Relaxed structures from a DFT study of CH3 on S's site in free-standing monolayer 2H-MoS2

They can include metastable forms and reference structures, such as a clean host or a free molecule. Learned potentials proposed many of the starting structures, and made any amorphous part.

A slab (CH3Mo36S71, net moment 1 μB), relaxed in HSE06:
111
Lattice="18.902 0 0 -9.451 16.3696 0 0 0 19" pbc="T T F"
S 0.007 1.821 6.176
S 3.175 1.819 6.267
S 6.313 1.822 6.317
S 9.456 1.821 6.332
S 12.602 1.821 6.323
S 15.748 1.81 6.29
S 7.883 4.549 6.332
S 11.029 4.548 6.332
S 14.174 4.55 6.309
S -1.57 4.582 6.254
S 1.59 4.566 6.265
S 4.737 4.551 6.314
S -3.147 7.282 6.315
S 0.009 7.293 6.303
S 3.161 7.282 6.317
S 6.308 7.277 6.331
S 9.455 7.276 6.334
S 12.604 7.279 6.327
S -4.72 10.005 6.326
S -1.568 10.011 6.322
S 1.584 10.01 6.326
S 4.732 10.004 6.332
S 7.88 10.003 6.332
S 11.032 10.002 6.327
S -6.292 12.728 6.316
S -3.139 12.732 6.322
S 0.007 12.734 6.329
S 3.154 12.731 6.331
S 6.305 12.729 6.323
S 9.454 12.726 6.309
S -7.841 15.445 6.255
S 4.71 15.449 6.311
S -4.704 15.457 6.303
S -1.564 15.462 6.326
S 1.577 15.461 6.331
S 7.868 15.458 6.29
Mo 0.048 0.036 7.779
Mo 3.15 0.005 7.824
Mo 1.544 2.71 7.77
Mo 4.719 2.725 7.849
Mo -1.518 2.75 7.778
Mo -3.138 5.444 7.844
Mo 0.007 5.45 7.824
Mo 3.146 5.45 7.848
Mo -7.879 13.655 7.844
Mo 6.285 16.358 7.843
Mo 6.304 0.004 7.865
Mo 9.456 0.003 7.879
Mo 12.609 0.004 7.872
Mo 7.877 2.73 7.877
Mo 11.033 2.728 7.878
Mo 14.196 2.731 7.853
Mo 6.303 5.456 7.874
Mo 9.456 5.457 7.882
Mo 12.612 5.458 7.871
Mo -4.718 8.184 7.871
Mo -1.566 8.186 7.861
Mo 1.582 8.183 7.864
Mo 4.729 8.183 7.877
Mo 7.881 8.186 7.881
Mo 11.032 8.186 7.879
Mo -6.296 10.917 7.871
Mo -3.144 10.915 7.872
Mo 0.007 10.914 7.874
Mo 3.157 10.914 7.878
Mo 6.306 10.917 7.878
Mo 9.459 10.918 7.871
Mo -4.718 13.645 7.861
Mo -1.569 13.644 7.875
Mo 1.58 13.642 7.879
Mo 4.734 13.644 7.872
Mo 7.89 13.654 7.853
C -0.013 1.808 8.902
S 3.088 1.824 9.366
S 6.285 1.821 9.413
S 9.455 1.821 9.427
S 12.627 1.826 9.416
S 15.825 1.827 9.364
S -1.537 4.509 9.375
S 1.55 4.489 9.366
S 4.71 4.537 9.404
S 7.875 4.547 9.426
S 11.038 4.548 9.424
S 14.2 4.543 9.406
S -3.134 7.259 9.404
S 0.006 7.254 9.396
S 3.146 7.258 9.413
S 6.302 7.272 9.426
S 9.457 7.277 9.429
S 12.613 7.275 9.423
S -4.719 10.005 9.419
S -1.569 9.999 9.418
S 1.58 9.997 9.42
S 4.731 10.003 9.426
S 7.884 10.011 9.424
S 11.033 10.011 9.423
S -3.15 12.737 9.418
S 0.003 12.732 9.424
S 3.16 12.734 9.424
S 6.321 12.748 9.416
S -6.305 12.752 9.405
S 9.461 12.752 9.406
S -7.889 15.509 9.376
S -4.74 15.474 9.397
S -1.577 15.465 9.421
S 1.583 15.464 9.424
S 4.736 15.464 9.415
S 7.921 15.517 9.364
H -0.054 1.786 9.989
H 1.112 2.302 12.476
H 0.474 2.137 12.824

A slab (CH3Mo36S71, charge +1), relaxed in HSE06:
111
Lattice="18.902 0 0 -9.451 16.3696 0 0 0 19" pbc="T T F"
S -0.001 1.811 7.641
S 3.128 1.828 7.605
S 6.297 1.82 7.573
S 9.458 1.819 7.565
S 12.618 1.822 7.578
S 15.789 1.835 7.621
S -1.57 4.514 7.611
S 1.578 4.513 7.605
S 4.726 4.541 7.578
S 7.88 4.545 7.566
S 11.034 4.545 7.568
S 14.187 4.541 7.583
S -3.143 7.262 7.575
S 0.008 7.259 7.577
S 3.156 7.261 7.572
S 6.307 7.27 7.566
S 9.457 7.272 7.563
S 12.607 7.27 7.566
S -4.721 9.999 7.563
S -1.568 9.996 7.563
S 1.585 9.997 7.564
S 4.736 9.999 7.565
S 7.884 10.001 7.567
S 11.03 10.001 7.566
S -6.303 12.734 7.575
S -3.147 12.731 7.563
S 0.01 12.73 7.561
S 3.166 12.733 7.567
S 6.318 12.735 7.578
S 9.458 12.734 7.583
S -7.895 15.471 7.612
S -4.73 15.464 7.577
S -1.57 15.462 7.564
S 1.59 15.463 7.567
S 4.752 15.469 7.586
S 7.915 15.474 7.621
Mo 6.307 -0.001 9.117
Mo 9.459 -0.001 9.112
Mo 12.612 0 9.123
Mo 4.73 2.729 9.133
Mo 7.881 2.727 9.115
Mo 11.031 2.728 9.117
Mo 14.18 2.733 9.142
Mo 3.159 5.45 9.133
Mo -3.15 5.455 9.14
Mo 0.007 5.45 9.141
Mo 6.307 5.453 9.118
Mo 9.456 5.454 9.113
Mo 12.605 5.455 9.121
Mo -4.721 8.182 9.114
Mo -1.568 8.181 9.118
Mo 1.584 8.18 9.117
Mo 4.733 8.18 9.115
Mo 7.883 8.18 9.113
Mo 11.031 8.181 9.113
Mo -6.295 10.907 9.114
Mo -3.144 10.91 9.109
Mo 0.008 10.91 9.109
Mo 3.16 10.91 9.111
Mo 6.309 10.907 9.117
Mo 9.458 10.907 9.121
Mo -7.871 13.632 9.14
Mo -4.719 13.639 9.118
Mo -1.568 13.639 9.109
Mo 1.585 13.64 9.111
Mo 4.737 13.64 9.123
Mo 7.887 13.632 9.142
Mo -6.297 16.368 9.141
Mo 0.022 0.009 9.194
Mo 15.767 0.002 9.153
Mo -1.551 2.732 9.193
Mo 1.561 2.713 9.174
S 3.175 1.812 10.694
S 6.315 1.815 10.669
S 9.455 1.816 10.662
S 12.593 1.817 10.674
S 15.723 1.813 10.704
C 0.072 1.854 10.652
S 4.742 4.55 10.677
S 7.884 4.545 10.663
S 11.026 4.547 10.665
S -1.575 4.592 10.702
S 1.587 4.562 10.693
S 14.167 4.556 10.684
S -3.149 7.288 10.67
S 0.009 7.286 10.672
S 3.161 7.279 10.668
S 6.309 7.274 10.663
S 9.457 7.272 10.662
S 12.604 7.277 10.664
S -4.717 10.001 10.66
S -1.567 10.005 10.659
S 1.583 10.004 10.659
S 4.731 9.999 10.662
S 7.881 9.994 10.665
S 11.035 9.994 10.664
S -6.283 12.716 10.67
S -3.139 12.727 10.659
S 0.008 12.729 10.656
S 3.155 12.727 10.662
S 6.301 12.715 10.674
S 9.46 12.709 10.684
S -7.832 15.427 10.703
S 7.862 15.428 10.704
S -4.706 15.452 10.672
S -1.565 15.456 10.659
S 1.579 15.456 10.662
S 4.723 15.452 10.68
H -0.03 0.802 11.039
H -0.895 2.284 11.036
H 0.727 2.237 11.439

A slab (CH3Mo36S71, net moment 1 μB), relaxed in HSE06:
111
Lattice="18.902 0 0 -9.451 16.3696 0 0 0 19" pbc="T T F"
S 9.451 1.824 7.444
S 12.594 1.821 7.436
S 15.724 1.806 7.41
S -1.571 4.602 7.413
S 11.021 4.556 7.439
S 14.171 4.559 7.431
S -3.15 7.305 7.438
S 12.598 7.293 7.442
S 1.582 15.463 7.449
S 0.007 1.821 7.534
S 3.132 1.827 7.507
S 6.3 1.824 7.457
S 1.577 4.508 7.512
S 4.718 4.553 7.471
S 7.871 4.556 7.452
S 0.013 7.277 7.466
S 3.15 7.267 7.476
S 6.299 7.283 7.462
S 9.448 7.288 7.451
S -4.727 10.025 7.452
S -1.569 10.015 7.454
S 1.583 10.007 7.464
S 4.73 10.008 7.467
S 7.879 10.016 7.466
S 11.025 10.022 7.46
S -3.15 12.744 7.458
S 0.006 12.738 7.455
S 3.161 12.737 7.462
S 6.316 12.745 7.475
S -6.308 12.755 7.475
S 9.458 12.75 7.484
S -7.903 15.493 7.522
S -4.732 15.47 7.472
S -1.573 15.466 7.453
S 4.743 15.464 7.464
S 7.927 15.484 7.517
Mo 17.268 2.777 8.908
Mo 3.165 0.005 9.043
Mo 6.309 0.005 9.008
Mo 9.457 0.007 8.995
Mo 12.605 0.01 8.996
Mo 15.763 0.008 9.017
Mo 4.742 2.736 9.019
Mo 7.883 2.735 8.997
Mo 11.027 2.736 8.987
Mo 14.169 2.734 8.976
Mo -3.157 5.482 8.975
Mo 0.003 5.462 9.021
Mo 3.152 5.453 9.032
Mo 6.304 5.463 9.009
Mo 9.452 5.465 8.994
Mo 12.599 5.468 8.982
Mo -4.726 8.2 8.991
Mo -1.574 8.195 8.999
Mo 1.578 8.192 9.016
Mo 4.727 8.188 9.015
Mo 7.878 8.192 9.007
Mo 11.027 8.195 8.998
Mo -6.299 10.924 9.009
Mo -3.146 10.923 9.001
Mo 0.005 10.921 9.005
Mo 3.155 10.92 9.012
Mo 6.304 10.919 9.016
Mo 9.455 10.921 9.019
Mo -7.873 13.65 9.043
Mo -4.719 13.65 9.016
Mo -1.569 13.649 9.002
Mo 1.581 13.649 9.003
Mo 4.73 13.649 9.014
Mo 7.885 13.645 9.038
Mo 0.019 0.034 9.107
Mo 1.576 2.695 9.096
S 9.461 1.827 10.541
S 12.604 1.833 10.536
S 15.768 1.852 10.526
S -1.597 4.555 10.524
S 7.886 4.553 10.547
S 11.032 4.555 10.535
S 14.175 4.558 10.52
S -3.156 7.285 10.537
S 9.457 7.279 10.547
S 12.605 7.28 10.537
S -4.72 10.009 10.548
S -1.573 10.011 10.549
S -1.561 15.467 10.549
S 1.581 15.472 10.545
S 3.215 1.822 10.586
S 6.325 1.824 10.555
S 1.569 4.557 10.588
S 4.741 4.555 10.569
S -0.005 7.288 10.558
S 3.152 7.283 10.568
S 6.307 7.281 10.558
S 1.576 10.014 10.559
S 4.727 10.008 10.561
S 7.878 10.004 10.561
S 11.033 10.004 10.556
S -6.285 12.73 10.569
S -3.138 12.736 10.554
S 0.006 12.741 10.551
S 3.151 12.742 10.557
S 6.294 12.731 10.569
S 9.455 12.725 10.584
S 7.845 15.446 10.594
S -7.842 15.451 10.604
S -4.699 15.46 10.572
S 4.723 15.475 10.554
H -0.439 0.991 10.834
C 0.338 1.803 10.783
H -0.282 2.616 11.157
H 1.012 1.517 11.59

A slab (CH3Mo36S71, net moment 1 μB), relaxed in HSE06:
111
Lattice="18.902 0 0 -9.451 16.3696 0 0 0 19" pbc="T T F"
S 9.442 1.819 7.446
S 12.585 1.816 7.438
S 15.715 1.801 7.411
S -1.58 4.597 7.414
S 11.012 4.552 7.44
S 14.162 4.555 7.433
S -3.159 7.3 7.439
S 12.59 7.288 7.443
S -0.001 1.816 7.535
S 3.123 1.822 7.509
S 6.291 1.819 7.459
S 1.568 4.503 7.513
S 4.71 4.548 7.473
S 7.863 4.551 7.453
S 0.004 7.272 7.468
S 3.141 7.262 7.477
S 6.29 7.278 7.464
S 9.439 7.284 7.453
S -4.736 10.02 7.453
S -1.577 10.01 7.456
S 1.574 10.002 7.465
S 4.721 10.003 7.469
S 7.871 10.012 7.468
S 11.016 10.017 7.462
S -6.317 12.75 7.477
S -3.159 12.739 7.46
S -0.002 12.733 7.457
S 3.152 12.732 7.463
S 6.308 12.74 7.476
S 9.449 12.746 7.486
S -7.912 15.489 7.523
S -4.74 15.465 7.474
S -1.582 15.461 7.455
S 1.573 15.458 7.451
S 4.734 15.459 7.465
S 7.918 15.479 7.518
Mo 17.259 2.772 8.909
Mo 3.156 0 9.045
Mo 6.3 0.001 9.01
Mo 9.448 0.002 8.997
Mo 12.596 0.005 8.997
Mo 15.754 0.004 9.017
Mo 4.733 2.731 9.021
Mo 7.874 2.73 8.999
Mo 11.018 2.731 8.989
Mo 14.16 2.729 8.977
Mo 3.143 5.448 9.034
Mo -0.005 5.456 9.022
Mo 6.295 5.458 9.011
Mo 9.443 5.46 8.995
Mo 12.59 5.463 8.983
Mo 15.736 5.477 8.976
Mo -1.583 8.19 9.001
Mo 1.569 8.187 9.018
Mo 4.719 8.183 9.017
Mo 7.869 8.187 9.009
Mo 11.018 8.19 8.999
Mo 14.167 8.196 8.993
Mo -3.155 10.918 9.003
Mo -0.004 10.916 9.007
Mo 3.146 10.915 9.013
Mo 6.296 10.914 9.017
Mo 9.446 10.917 9.021
Mo 12.595 10.919 9.011
Mo -4.727 13.645 9.018
Mo -1.577 13.644 9.004
Mo 1.572 13.644 9.004
Mo 4.721 13.644 9.015
Mo 7.877 13.64 9.04
Mo 11.02 13.645 9.045
Mo 0.01 0.03 9.108
Mo 1.567 2.69 9.098
S 9.452 1.822 10.543
S 12.596 1.828 10.537
S 15.759 1.847 10.527
S -1.606 4.55 10.525
S 7.878 4.548 10.548
S 11.023 4.551 10.536
S 14.166 4.553 10.521
S -3.165 7.28 10.539
S 9.448 7.274 10.548
S 12.596 7.275 10.538
S -4.729 10.004 10.55
S 1.572 15.467 10.546
S 3.206 1.816 10.588
S 6.316 1.819 10.557
S 4.733 4.55 10.571
S 1.561 4.552 10.589
S -0.014 7.282 10.56
S 3.143 7.279 10.569
S 6.299 7.276 10.56
S -1.582 10.006 10.551
S 1.567 10.009 10.561
S 4.718 10.004 10.563
S 7.87 10 10.563
S 11.025 9.999 10.557
S -6.294 12.725 10.57
S -3.147 12.731 10.556
S -0.003 12.736 10.552
S 3.142 12.737 10.559
S 6.286 12.727 10.57
S 9.447 12.721 10.585
S -7.851 15.446 10.605
S 7.836 15.441 10.595
S -4.707 15.455 10.574
S -1.57 15.462 10.551
S 4.714 15.47 10.555
H -0.454 0.989 10.832
C 0.329 1.796 10.783
H -0.285 2.612 11.16
H 1.002 1.505 11.589

A slab (CH3Mo36S71, charge -1, net moment 2 μB), relaxed in HSE06:
111
Lattice="18.902 0 0 -9.451 16.3696 0 0 0 19" pbc="T T F"
S 9.453 1.82 7.442
S 12.598 1.82 7.428
S 15.734 1.817 7.398
S 7.879 4.549 7.446
S -1.554 4.588 7.422
S 11.032 4.551 7.434
S 14.187 4.556 7.431
S -3.136 7.293 7.438
S 6.304 7.277 7.446
S 9.459 7.28 7.437
S 12.613 7.284 7.434
S -4.71 10.012 7.44
S -1.562 10.009 7.448
S 4.728 10.004 7.442
S 7.882 10.006 7.434
S 11.04 10.009 7.434
S -6.278 12.735 7.438
S -3.139 12.74 7.448
S 0.006 12.735 7.446
S 3.152 12.732 7.439
S 6.3 12.728 7.428
S 9.464 12.736 7.431
S 7.866 15.445 7.398
S -7.829 15.458 7.421
S 1.576 15.461 7.439
S 4.728 15.461 7.432
S 0.03 1.836 7.519
S 3.123 1.84 7.519
S 6.299 1.822 7.46
S 1.58 4.513 7.519
S 4.725 4.547 7.464
S 0.016 7.272 7.464
S 3.153 7.272 7.46
S 1.581 10.004 7.45
S -4.72 15.475 7.464
S -1.571 15.464 7.45
Mo 17.285 2.757 8.919
Mo 9.455 16.318 8.919
Mo 3.167 0.006 9.026
Mo 6.314 0.001 9.006
Mo 9.459 0.002 8.992
Mo 12.605 0.003 8.979
Mo 15.759 0.004 8.972
Mo 4.742 2.736 9.021
Mo 7.887 2.732 8.995
Mo 11.033 2.731 8.982
Mo 14.177 2.727 8.969
Mo -3.141 5.474 8.977
Mo 0.014 5.467 9.026
Mo 3.166 5.467 9.021
Mo 6.311 5.462 8.999
Mo 9.461 5.461 8.985
Mo 12.609 5.462 8.977
Mo -4.715 8.193 8.985
Mo -1.566 8.194 8.998
Mo 1.583 8.195 9.006
Mo 4.734 8.192 8.995
Mo 7.885 8.19 8.985
Mo 11.037 8.19 8.981
Mo -6.288 10.918 8.985
Mo -3.139 10.919 8.993
Mo 0.009 10.92 8.997
Mo 3.157 10.919 8.992
Mo 6.307 10.917 8.982
Mo 9.46 10.917 8.977
Mo -7.856 13.64 8.977
Mo -4.712 13.644 8.998
Mo -1.565 13.645 8.996
Mo 1.582 13.645 8.989
Mo 4.73 13.642 8.979
Mo 7.875 13.641 8.969
Mo 1.572 2.726 9.131
S 9.466 1.823 10.537
S 12.612 1.822 10.525
S 15.769 1.823 10.514
S -1.583 4.533 10.526
S 14.186 4.548 10.516
S 7.893 4.554 10.539
S 11.039 4.552 10.528
S -3.146 7.28 10.536
S 6.315 7.286 10.539
S 9.463 7.282 10.529
S 12.61 7.279 10.528
S -4.717 10.008 10.536
S -1.567 10.012 10.544
S 1.585 10.017 10.547
S 4.737 10.014 10.537
S 7.887 10.012 10.528
S 11.034 10.009 10.528
S -6.294 12.733 10.536
S -3.139 12.734 10.544
S 0.012 12.738 10.542
S 3.161 12.74 10.535
S 6.309 12.739 10.525
S 9.457 12.739 10.516
S -7.892 15.461 10.525
S -1.558 15.462 10.547
S 1.588 15.465 10.535
S 4.736 15.466 10.521
S 7.888 15.472 10.514
S 3.21 1.815 10.588
S 6.326 1.821 10.554
S 1.602 4.6 10.588
S 4.749 4.56 10.562
S 0.004 7.294 10.558
S 3.165 7.296 10.554
S -4.707 15.454 10.558
H -0.578 1.481 10.941
C 0.364 2.028 11.005
H 1.024 1.4 11.602
H 0.145 2.913 11.6

A slab (CH3Mo36S71, charge -1), relaxed in HSE06:
111
Lattice="18.902 0 0 -9.451 16.3696 0 0 0 19" pbc="T T F"
S 15.69 1.794 7.345
S 6.293 1.813 7.435
S 9.439 1.816 7.414
S 12.575 1.814 7.394
S -1.576 4.596 7.367
S 7.861 4.551 7.429
S 11.009 4.552 7.409
S 14.158 4.558 7.389
S -3.158 7.297 7.405
S 0.005 7.265 7.435
S 6.29 7.278 7.443
S 9.439 7.287 7.43
S 12.589 7.292 7.416
S -4.734 10.017 7.43
S -1.576 10.005 7.427
S 1.575 9.995 7.439
S 4.725 10.003 7.446
S 7.874 10.018 7.449
S 11.017 10.022 7.443
S -3.157 12.734 7.435
S -0.003 12.725 7.427
S 3.152 12.725 7.433
S -1.583 15.454 7.426
S 1.566 15.451 7.413
S 4.723 15.451 7.415
S 0.027 1.806 7.488
S 3.125 1.814 7.498
S 1.57 4.486 7.497
S 4.709 4.544 7.452
S 3.141 7.254 7.456
S -6.313 12.749 7.457
S 6.319 12.751 7.455
S 9.453 12.756 7.469
S -7.912 15.498 7.52
S -4.736 15.459 7.453
S 7.936 15.497 7.497
Mo 17.254 2.736 8.811
Mo 14.156 2.726 8.926
Mo 12.59 5.462 8.948
Mo 15.739 5.467 8.931
Mo 12.591 0 8.953
Mo 15.729 0.023 8.957
Mo 4.742 2.726 9
Mo 7.877 2.726 8.972
Mo 11.018 2.728 8.954
Mo -0.019 5.449 8.982
Mo 3.144 5.44 9.013
Mo 6.295 5.456 8.988
Mo 9.444 5.46 8.968
Mo -1.581 8.184 8.969
Mo 1.566 8.18 8.991
Mo 4.718 8.183 8.994
Mo 7.87 8.19 8.987
Mo 11.02 8.191 8.976
Mo 14.172 8.19 8.965
Mo -6.302 10.918 8.99
Mo -3.151 10.912 8.978
Mo -0.003 10.911 8.978
Mo 3.146 10.912 8.986
Mo 6.297 10.921 8.994
Mo 9.448 10.924 9.002
Mo -7.874 13.642 9.028
Mo -4.72 13.64 8.997
Mo -1.574 13.638 8.977
Mo 1.571 13.639 8.971
Mo 4.719 13.647 8.98
Mo 7.885 13.655 9.02
Mo -6.278 16.363 9.032
Mo -3.144 16.363 8.986
Mo -0.002 16.367 8.965
Mo 0.03 0.075 9.111
Mo 1.571 2.656 9.099
S 6.326 1.814 10.534
S 9.458 1.817 10.511
S 12.602 1.823 10.495
S 15.778 1.853 10.472
S -1.605 4.487 10.465
S 4.734 4.546 10.55
S 7.881 4.545 10.522
S 11.028 4.546 10.503
S 14.172 4.543 10.475
S -3.157 7.262 10.505
S -0.02 7.266 10.526
S 3.14 7.274 10.544
S 6.298 7.276 10.536
S 9.45 7.273 10.523
S 12.6 7.269 10.509
S -4.723 9.996 10.525
S -1.579 9.996 10.522
S 1.567 10.004 10.533
S 4.718 10.007 10.537
S 7.869 10.005 10.541
S 11.027 10 10.536
S -3.139 12.724 10.531
S 0.001 12.731 10.523
S 3.142 12.738 10.527
S 6.286 12.742 10.542
S -1.562 15.456 10.523
S 1.575 15.464 10.51
S 4.713 15.48 10.509
S 3.228 1.807 10.575
S 1.552 4.55 10.562
S -6.285 12.721 10.553
S 9.447 12.732 10.567
S -7.841 15.446 10.591
S -4.693 15.446 10.557
S 7.821 15.479 10.563
H -0.42 1.023 10.896
C 0.432 1.742 10.864
H -0.115 2.617 11.202
H 1.106 1.409 11.655

A slab (CH3Mo36S71, charge -2, net moment 1 μB), relaxed in HSE06:
111
Lattice="18.902 0 0 -9.451 16.3696 0 0 0 19" pbc="T T F"
S 9.435 1.811 7.232
S 12.586 1.81 7.21
S 15.722 1.808 7.161
S 7.857 4.538 7.243
S 11.013 4.538 7.222
S 14.17 4.54 7.208
S -1.562 4.574 7.199
S -3.152 7.283 7.21
S 0.003 7.263 7.244
S 6.284 7.263 7.243
S 9.438 7.267 7.226
S 12.594 7.27 7.215
S -4.728 10.001 7.216
S -1.578 10.001 7.224
S 1.565 9.994 7.234
S 4.712 9.993 7.231
S 7.861 9.996 7.221
S 11.019 9.999 7.215
S -6.294 12.725 7.21
S -3.154 12.73 7.224
S -0.011 12.725 7.225
S 3.132 12.719 7.219
S 6.285 12.722 7.21
S 9.441 12.728 7.208
S 4.699 15.444 7.195
S 7.851 15.438 7.16
S -7.845 15.457 7.198
S -4.735 15.468 7.245
S -1.589 15.456 7.234
S 1.555 15.45 7.219
S 0.049 1.847 7.279
S 3.091 1.836 7.336
S 6.276 1.814 7.257
S 1.561 4.487 7.336
S 4.704 4.534 7.269
S 3.135 7.257 7.257
Mo 14.173 2.711 8.746
Mo 17.287 2.714 8.674
Mo 15.742 5.461 8.745
Mo 7.859 13.646 8.745
Mo 11.025 13.63 8.744
Mo 9.418 16.341 8.671
Mo 6.283 16.358 8.725
Mo 4.728 2.726 8.826
Mo 7.871 2.718 8.79
Mo 11.021 2.718 8.768
Mo 9.445 5.45 8.776
Mo 12.595 5.448 8.758
Mo -0.015 5.465 8.809
Mo 3.151 5.46 8.826
Mo 6.292 5.451 8.799
Mo -1.583 8.187 8.773
Mo 1.563 8.189 8.793
Mo 4.715 8.186 8.789
Mo 7.867 8.182 8.776
Mo 11.02 8.18 8.764
Mo 14.172 8.182 8.761
Mo -3.156 10.909 8.768
Mo -0.009 10.911 8.776
Mo 3.139 10.911 8.776
Mo 6.29 10.913 8.768
Mo 9.441 10.911 8.758
Mo 12.597 10.909 8.761
Mo -4.727 13.633 8.772
Mo -1.581 13.634 8.776
Mo 1.564 13.634 8.769
Mo 4.71 13.634 8.755
Mo -6.302 16.352 8.809
Mo -3.153 16.357 8.794
Mo -0.008 16.36 8.776
Mo 3.137 16.359 8.755
Mo 1.535 2.706 8.985
S 6.314 1.802 10.349
S 9.457 1.809 10.325
S 12.611 1.807 10.305
S 15.797 1.792 10.286
S -1.607 4.504 10.285
S 7.879 4.542 10.333
S 11.03 4.539 10.313
S 14.179 4.531 10.291
S -3.161 7.266 10.309
S -0.022 7.29 10.34
S 3.143 7.295 10.349
S 6.298 7.281 10.333
S 9.45 7.274 10.317
S 12.598 7.267 10.306
S -4.734 9.998 10.31
S -1.587 10.003 10.32
S 1.564 10.012 10.33
S 4.72 10.013 10.325
S 7.871 10.01 10.313
S 11.018 10.004 10.306
S -6.314 12.727 10.308
S -3.157 12.721 10.32
S -0.006 12.728 10.322
S 3.144 12.734 10.315
S 6.296 12.746 10.305
S 9.439 12.741 10.29
S -4.725 15.433 10.34
S -1.573 15.446 10.331
S -7.93 15.452 10.284
S 1.574 15.453 10.315
S 4.725 15.459 10.29
S 7.877 15.513 10.285
S 3.202 1.777 10.39
S 4.729 4.549 10.366
S 1.566 4.614 10.389
C 0.566 2.148 11.049
H 0.472 1.076 11.185
H -0.428 2.563 11.179
H 1.21 2.541 11.84

A slab (CH3Mo36S71, charge +1), relaxed in rev-vdW-DF2:
111
Lattice="19.0201 0 0 -9.5101 16.4719 0 0 0 19" pbc="T T F"
S 3.139 1.848 7.728
S 6.329 1.836 7.686
S 9.51 1.834 7.674
S 12.691 1.836 7.686
S 15.881 1.848 7.728
S -1.585 4.54 7.728
S 1.584 4.54 7.728
S 4.75 4.573 7.693
S 7.923 4.577 7.677
S 11.097 4.577 7.677
S 14.27 4.573 7.693
S -3.17 7.309 7.686
S 0 7.302 7.692
S 3.169 7.309 7.686
S 6.34 7.318 7.677
S 9.51 7.321 7.673
S 12.679 7.318 7.677
S -4.758 10.064 7.674
S -1.587 10.059 7.675
S 1.586 10.059 7.675
S 4.758 10.064 7.674
S 7.927 10.067 7.677
S 11.093 10.067 7.677
S -6.351 12.818 7.686
S -3.177 12.814 7.675
S 0 12.812 7.671
S 3.177 12.814 7.675
S 6.35 12.818 7.686
S 9.51 12.817 7.693
S -7.956 15.575 7.728
S -4.772 15.567 7.692
S -1.591 15.562 7.675
S 1.59 15.562 7.675
S 4.771 15.566 7.692
S 7.956 15.575 7.728
S 0 1.83 7.756
Mo 9.51 0.002 9.241
Mo 7.926 2.748 9.246
Mo 11.094 2.748 9.246
Mo 9.51 5.492 9.243
Mo 4.758 8.235 9.246
Mo 7.926 8.235 9.243
Mo 11.094 8.235 9.243
Mo 14.262 8.235 9.246
Mo -3.172 10.98 9.241
Mo 0 10.98 9.239
Mo 3.172 10.98 9.241
Mo 6.342 10.979 9.246
Mo 12.678 10.979 9.246
Mo -1.587 13.727 9.239
Mo 1.586 13.727 9.239
Mo -0.001 0.018 9.325
Mo 3.164 0.004 9.279
Mo 6.337 0.003 9.251
Mo 12.682 0.003 9.25
Mo 15.856 0.004 9.278
Mo -1.569 2.736 9.325
Mo 1.569 2.737 9.325
Mo 4.757 2.752 9.271
Mo 14.263 2.752 9.271
Mo 0 5.484 9.278
Mo 3.176 5.49 9.271
Mo 6.342 5.492 9.251
Mo 12.677 5.492 9.251
Mo 15.843 5.49 9.271
Mo -1.586 8.233 9.25
Mo 1.586 8.233 9.25
Mo 9.51 10.978 9.251
Mo -4.759 13.727 9.251
Mo 4.758 13.727 9.25
Mo 7.929 13.721 9.271
Mo 11.091 13.721 9.271
C -0.001 1.831 10.806
S 6.355 1.83 10.823
S 9.51 1.83 10.812
S 12.666 1.83 10.823
S 4.771 4.585 10.835
S 7.93 4.577 10.815
S 11.089 4.577 10.815
S 14.249 4.585 10.834
S -3.177 7.334 10.823
S 0 7.334 10.827
S 3.177 7.334 10.823
S 6.344 7.325 10.815
S 9.51 7.321 10.812
S 12.676 7.325 10.815
S -4.755 10.066 10.812
S -1.586 10.07 10.81
S 1.585 10.07 10.81
S 4.755 10.066 10.812
S 7.924 10.061 10.815
S 11.096 10.06 10.815
S -6.332 12.799 10.823
S -3.167 12.809 10.81
S 0 12.812 10.806
S 3.167 12.809 10.81
S 6.332 12.799 10.823
S 9.51 12.793 10.834
S -4.744 15.55 10.827
S -1.582 15.555 10.81
S 1.581 15.555 10.81
S 4.744 15.55 10.827
S 3.207 1.822 10.855
S 15.813 1.822 10.855
S -1.597 4.612 10.855
S 1.596 4.613 10.855
S -7.899 15.529 10.855
S 7.898 15.529 10.855
H 0.001 0.842 11.325
H -0.854 2.325 11.329
H 0.858 2.325 11.321
